Relaxed point defects in La2Pd3Ga2 (Cmcm)

Each is one defect in a periodic cell, named by the atoms that it adds and removes. Nearby atoms may have rearranged, and its site needn't be the most stable one. Unless it was free, the lattice is the bulk crystal's, which may come from another functional.

One La vacancy (Ga16La15Pd24), relaxed in r2SCAN:
55
Lattice="-8.4059 0 7.2995 -8.4059 0 -7.2995 10.5074 -9.6714 0" pbc="T T T"
La 2.093 -8.471 -5.475
Pd -2.119 -5.141 -5.475
Ga -0.016 -5.823 -4.076
Ga -4.185 -5.745 -4.061
Pd -6.234 -1.368 -4.072
Pd -10.518 -1.254 -3.996
Pd 4.197 -8.463 -3.29
Pd -0.015 -8.327 -3.315
Ga -6.173 -3.771 -3.257
Ga -2.213 -3.762 -3.246
Pd -8.404 -4.349 -1.852
La -4.201 -1.25 -1.913
La -2.094 -6.751 -1.783
La -6.3 -6.726 -1.801
La 2.106 -6.726 -1.849
Pd 0.002 -4.349 -1.797
La -8.413 -1.178 -1.83
Pd -4.205 -4.406 -1.681
La -12.607 -1.25 -1.737
Pd -4.209 -8.463 -0.36
Ga -10.619 -3.762 -0.404
Ga 2.233 -3.771 -0.393
Ga -6.349 -3.716 -0.427
Ga -2.077 -3.74 -0.414
Pd 0.038 -8.406 -0.337
Pd 4.215 -8.303 -0.343
Pd 8.391 -8.327 -0.334
Pd -2.112 -1.254 0.346
Pd -6.295 -1.23 0.345
Ga 0.017 -5.903 0.447
Ga -8.422 -5.823 0.426
Ga 4.221 -5.745 0.411
Pd -14.64 -1.368 0.423
Pd -10.571 -1.338 0.4
Ga -4.194 -5.991 0.5
La -2.09 -8.63 1.825
La 2.133 -8.342 1.825
La 6.301 -8.335 1.825
Pd -6.313 -5.268 1.825
Pd -2.08 -5.318 1.825
Pd 2.137 -5.188 1.825
La -4.21 -2.916 1.825
La 0.027 -2.911 1.825
La -8.436 -2.836 1.825
Ga -4.194 -5.991 3.15
Ga 0.017 -5.903 3.203
Pd -10.571 -1.338 3.25
Pd -6.295 -1.23 3.305
Pd 0.038 -8.406 3.986
Pd 4.215 -8.303 3.993
Ga -6.349 -3.716 4.077
Ga -2.077 -3.74 4.063
Pd -4.205 -4.406 5.331
La -2.094 -6.751 5.433
La -8.413 -1.178 5.48

One Pd vacancy (Ga16La16Pd23), relaxed in r2SCAN:
55
Lattice="-8.4059 0 7.2995 -8.4059 0 -7.2995 10.5074 -9.6714 0" pbc="T T T"
La 2.113 -8.423 -5.469
Pd -2.074 -5.265 -5.486
La -4.205 -2.927 -5.48
Ga -4.182 -5.906 -4.084
Ga 0.031 -5.869 -4.075
Pd -10.535 -1.285 -4.002
Pd -6.306 -1.296 -3.988
Pd 0.026 -8.368 -3.302
Pd 4.21 -8.382 -3.289
Ga -6.311 -3.777 -3.207
Ga -2.08 -3.779 -3.234
La -8.439 -1.207 -1.86
La -4.178 -1.21 -1.868
La -6.293 -6.797 -1.839
La -2.094 -6.766 -1.825
La 2.129 -6.806 -1.786
Pd -8.424 -4.387 -1.841
Pd -4.201 -4.384 -1.838
Pd -0.002 -4.405 -1.81
La -12.61 -1.226 -1.818
Ga -6.317 -3.786 -0.455
Ga -10.492 -3.768 -0.44
Ga -2.115 -3.767 -0.445
Ga 2.082 -3.779 -0.427
Pd 4.216 -8.574 -0.345
Pd -4.192 -8.377 -0.34
Pd 0.013 -8.377 -0.331
Pd 8.415 -8.371 -0.328
Pd -14.717 -1.291 0.35
Pd -10.473 -1.287 0.338
Pd -2.149 -1.284 0.33
Ga -8.385 -5.881 0.426
Ga -4.196 -5.886 0.428
Ga 4.221 -5.984 0.478
Ga -0.004 -5.894 0.453
La -2.094 -8.452 1.827
La 2.097 -8.44 1.845
La 6.335 -8.434 1.844
Pd 2.11 -5.288 1.83
Pd -6.289 -5.231 1.812
Pd -2.113 -5.246 1.824
La -8.371 -2.863 1.801
La -4.249 -2.86 1.787
La -0.018 -2.897 1.835
Ga -4.202 -5.873 3.23
Ga -0.012 -5.888 3.223
Pd -10.502 -1.294 3.286
Pd -6.306 -1.314 3.35
Pd -0.011 -8.383 3.998
Pd 4.222 -8.396 3.978
Ga -6.295 -3.812 4.09
Ga -2.154 -3.78 4.081
La -2.108 -6.794 5.5
Pd -4.211 -4.438 5.536
La -8.415 -1.223 5.479

One Ga vacancy (Ga15La16Pd24), relaxed in r2SCAN:
55
Lattice="-8.4059 0 7.2995 -8.4059 0 -7.2995 10.5074 -9.6714 0" pbc="T T T"
La -4.191 -2.952 -5.486
La 2.098 -8.412 -5.443
Pd -2.034 -5.267 -5.348
Ga -4.239 -6.017 -4.133
Ga 0.151 -5.834 -4.063
Pd -10.592 -1.243 -3.975
Pd -6.311 -1.246 -4.021
Pd 0.07 -8.326 -3.277
Pd 4.142 -8.326 -3.285
Ga -6.326 -3.752 -3.276
Ga -2.087 -3.713 -3.176
Pd -4.222 -4.423 -1.953
La -2.072 -6.753 -1.932
Pd -8.393 -4.391 -1.896
La -6.289 -6.786 -1.809
La -8.409 -1.173 -1.819
La -4.21 -1.19 -1.832
La 2.098 -6.668 -1.656
La -12.539 -1.156 -1.726
Pd -0.127 -4.308 -1.62
Ga 2.095 -3.588 -0.606
Ga -6.288 -3.728 -0.53
Pd -4.15 -8.359 -0.398
Pd 8.377 -8.384 -0.364
Ga -2.282 -3.769 -0.36
Pd -0.034 -8.391 -0.339
Pd 4.229 -8.395 -0.344
Ga -10.353 -3.771 -0.341
Pd -6.3 -1.298 0.343
Ga -8.486 -5.873 0.369
Ga -4.109 -5.854 0.356
Pd -10.429 -1.294 0.422
Pd -2.208 -1.285 0.417
Pd -14.723 -1.233 0.401
Ga 4.306 -5.954 0.518
Ga -0.117 -5.93 0.515
Pd -6.294 -5.341 1.544
Pd 2.103 -5.286 1.724
La 2.097 -8.475 1.832
La -2.116 -8.43 1.826
La 6.33 -8.446 1.807
La -0.038 -2.914 1.8
Pd -2.178 -5.229 1.947
La -8.264 -2.905 1.943
La -4.353 -2.876 1.972
Ga 0.035 -5.903 3.186
Ga -4.347 -5.824 3.242
Pd -10.435 -1.28 3.306
Pd 4.201 -8.613 3.988
Pd 0.004 -8.375 4
Pd -6.312 -4.122 4.044
Ga -2.11 -3.693 4.134
La -2.139 -6.724 5.398
La -8.477 -1.164 5.557
Pd -4.09 -4.306 5.681
